Relaxed structures: Fm-3m BaO(100) on P63/mmc WS2(0001)

3 cells of BaO(100) on 5 of WS2(0001), with [001] along [1-100]; the film is strained by −0.5% and −4.3% in the plane and +2.0% along its normal. The learned potential PET-MAD placed the film on the substrate, for up to three pairs of terminations. DFT then relaxed up to 6 Å on each side of the interface, with the rest of the substrate held and the rest of the film rigid, and the same atoms of each slab alone.

The strained slab of Fm-3m BaO(100) alone (21 Ba and 21 O atoms), relaxed in r2SCAN+rVV10:
42
Lattice="0 5.4861 0 -7.9185 -2.7431 0 0 0 30.24" pbc="T T F"
Ba -6.427 0.456 6.694
Ba -1.148 0.456 6.693
Ba -3.788 3.199 6.693
O -3.787 0.439 6.857
O -6.427 3.181 6.857
O -1.148 3.181 6.857
O -6.427 0.453 9.383
O -1.149 0.454 9.382
O -3.788 3.196 9.383
Ba -3.788 0.454 9.484
Ba -6.427 3.197 9.485
Ba -1.149 3.197 9.484
Ba -6.426 0.454 12.311
O -3.787 0.454 12.311
Ba -1.147 0.454 12.311
O -6.426 3.197 12.311
Ba -3.787 3.197 12.311
O -1.147 3.197 12.311
O -6.426 0.454 15.124
Ba -3.787 0.454 15.124
O -1.147 0.454 15.124
Ba -6.426 3.197 15.124
O -3.787 3.197 15.124
Ba -1.147 3.197 15.124
Ba -6.426 0.454 17.938
O -3.787 0.454 17.938
Ba -1.147 0.454 17.938
O -6.426 3.197 17.938
Ba -3.787 3.197 17.938
O -1.147 3.197 17.938
O -6.429 0.453 20.833
Ba -3.787 0.457 20.764
O -1.15 0.453 20.833
Ba -6.427 3.2 20.764
O -3.79 3.196 20.833
Ba -1.148 3.2 20.764
O -3.788 0.442 23.388
O -6.427 3.185 23.388
O -1.148 3.185 23.388
Ba -6.426 0.452 23.561
Ba -1.147 0.452 23.561
Ba -3.787 3.195 23.561
